Relaxed surfaces of Sc5As2 (Cmcm)

Miller indices refer to the conventional cell with roughly a = 4.0 Å, b = 35.2 Å, c = 4.0 Å. A slab's termination, or an adsorbate's site, needn't be the most stable one. Unless it was free, the lattice is the bulk crystal's, which may come from another functional.

A (010) slab with As2Sc4 beyond the crystal's formula (6 As and 14 Sc atoms, net moment 1.5 μB), relaxed in r2SCAN:
20
Lattice="4.0294 0 0 0 4.0436 0 0 0 37.7583" pbc="T T F"
Sc 1.007 0 7.59
As 3.022 2.022 7.972
Sc 3.022 0 10.08
Sc 1.007 2.022 10.084
As 1.007 0 12.153
Sc 3.022 2.022 12.733
Sc 1.007 0 14.895
As 3.022 2.022 15.488
Sc 3.022 0 17.505
Sc 1.007 2.022 17.595
Sc 3.022 2.022 20.163
Sc 1.007 0 20.254
As 1.007 2.022 22.27
Sc 3.022 0 22.863
Sc 1.007 2.022 25.025
As 3.022 0 25.605
Sc 1.007 0 27.678
Sc 3.022 2.022 27.674
As 1.007 2.022 29.786
Sc 3.022 0 30.168

A (010) slab with Sc beyond the crystal's formula (6 As and 16 Sc atoms, net moment 1.3 μB), relaxed in r2SCAN:
22
Lattice="4.0294 0 0 0 4.0436 0 0 0 40.4464" pbc="T T F"
Sc 1.007 0 7.594
As 3.022 2.022 7.987
Sc 3.022 0 10.057
Sc 1.007 2.022 10.131
Sc 3.022 2.022 12.688
Sc 1.007 0 12.835
As 1.007 2.022 14.825
Sc 3.022 0 15.414
Sc 1.007 2.022 17.587
As 3.022 0 18.156
Sc 1.007 0 20.228
Sc 3.022 2.022 20.219
As 1.007 2.022 22.29
Sc 3.022 0 22.86
Sc 1.007 2.022 25.032
As 3.022 0 25.622
Sc 3.022 2.022 27.612
Sc 1.007 0 27.759
Sc 3.022 0 30.315
Sc 1.007 2.022 30.389
As 1.007 0 32.459
Sc 3.022 2.022 32.853

A (010) slab with As2Sc beyond the crystal's formula (8 As and 16 Sc atoms, net moment 1.1 μB), relaxed in r2SCAN:
24
Lattice="4.0294 0 0 0 4.0436 0 0 0 43.2822" pbc="T T F"
As 1.007 0 7.597
Sc 3.022 2.022 7.925
Sc 1.007 0 10.227
As 3.022 2.022 10.742
Sc 3.022 0 12.852
Sc 1.007 2.022 12.856
As 1.007 0 14.919
Sc 3.022 2.022 15.487
Sc 1.007 0 17.661
As 3.022 2.022 18.249
Sc 3.022 0 20.266
Sc 1.007 2.022 20.359
Sc 3.022 2.022 22.924
Sc 1.007 0 23.016
As 1.007 2.022 25.034
Sc 3.022 0 25.622
Sc 1.007 2.022 27.795
As 3.022 0 28.363
Sc 1.007 0 30.43
Sc 3.022 2.022 30.427
As 1.007 2.022 32.54
Sc 3.022 0 33.055
Sc 1.007 2.022 35.357
As 3.022 0 35.685
